Relaxed structures: Fm-3m Ag(100) on I41/a BaWO4(001)

4 cells of Ag(100) on 1 of BaWO4(001), with [01-1] along [100]; the film is strained by −2.9% and −2.9% in the plane and +3.8% along its normal. The learned potential PET-MAD placed the film on the substrate, for up to three pairs of terminations. DFT then relaxed up to 6 Å on each side of the interface, with the rest of the substrate held and the rest of the film rigid, and the same atoms of each slab alone.

The interface (Ag24Ba6O24W6), relaxed in r2SCAN+rVV10:
60
Lattice="5.609 0 0 0 5.609 0 0 0 44.8" pbc="T T F"
O 4.385 2.014 7.174
O 1.208 3.602 7.174
Ba 2.805 5.607 8.094
W 5.605 2.802 8.179
O 0.81 1.493 9.113
O 4.795 4.106 9.124
O 3.533 1.507 10.25
O 2.076 4.098 10.248
Ba 0.001 0 11.236
W 2.805 2.803 11.238
O 1.509 2.088 12.235
O 4.1 3.521 12.235
O 4.1 0.717 13.375
O 1.509 4.892 13.375
W 2.804 0 14.375
Ba 0 2.804 14.375
O 2.088 1.295 15.375
O 3.521 4.314 15.375
O 4.892 1.295 16.515
O 0.717 4.314 16.515
W 0 0 17.515
Ba 2.804 2.804 17.515
O 1.295 0.717 18.515
O 4.314 4.892 18.515
O 4.314 2.088 19.655
O 1.295 3.521 19.655
Ba 2.804 0 20.631
W 0 2.805 20.657
O 0.736 1.52 21.656
O 4.873 4.09 21.656
O 3.602 1.496 22.718
O 2.007 4.115 22.719
W 2.804 2.805 23.653
Ba -0.001 0 23.822
O 1.571 2.051 24.679
O 4.036 3.558 24.681
Ag 1.401 1.42 27.099
Ag 4.191 4.217 27.099
Ag 4.212 1.387 27.152
Ag 1.381 4.25 27.153
Ag 2.796 0.014 29.216
Ag 5.6 0.014 29.212
Ag 2.796 2.818 29.206
Ag 5.6 2.818 29.212
Ag 1.393 1.414 31.319
Ag 4.198 1.415 31.339
Ag 1.393 4.222 31.339
Ag 4.199 4.223 31.319
Ag 2.796 0.014 33.451
Ag 5.6 0.014 33.451
Ag 2.796 2.819 33.451
Ag 5.6 2.819 33.451
Ag 1.388 1.411 35.574
Ag 4.192 1.411 35.574
Ag 1.388 4.215 35.574
Ag 4.192 4.215 35.574
Ag 2.789 0.01 37.667
Ag 5.594 0.01 37.667
Ag 2.789 2.814 37.667
Ag 5.594 2.814 37.667

The strained slab of Fm-3m Ag(100) alone (Ag24), relaxed in r2SCAN+rVV10:
24
Lattice="5.609 0 0 0 5.609 0 0 0 24" pbc="T T F"
Ag 1.391 1.417 6.725
Ag 4.196 1.417 6.725
Ag 1.391 4.222 6.725
Ag 4.196 4.222 6.725
Ag 2.794 0.014 8.818
Ag 5.599 0.014 8.818
Ag 2.794 2.819 8.818
Ag 5.599 2.819 8.818
Ag 1.393 1.417 10.941
Ag 4.198 1.417 10.941
Ag 1.393 4.222 10.941
Ag 4.198 4.222 10.941
Ag 2.797 0.016 13.059
Ag 5.601 0.016 13.059
Ag 2.797 2.82 13.059
Ag 5.601 2.82 13.059
Ag 1.389 1.412 15.182
Ag 4.194 1.412 15.182
Ag 1.389 4.217 15.182
Ag 4.194 4.217 15.182
Ag 2.79 0.011 17.275
Ag 5.595 0.011 17.275
Ag 2.79 2.816 17.275
Ag 5.595 2.816 17.275
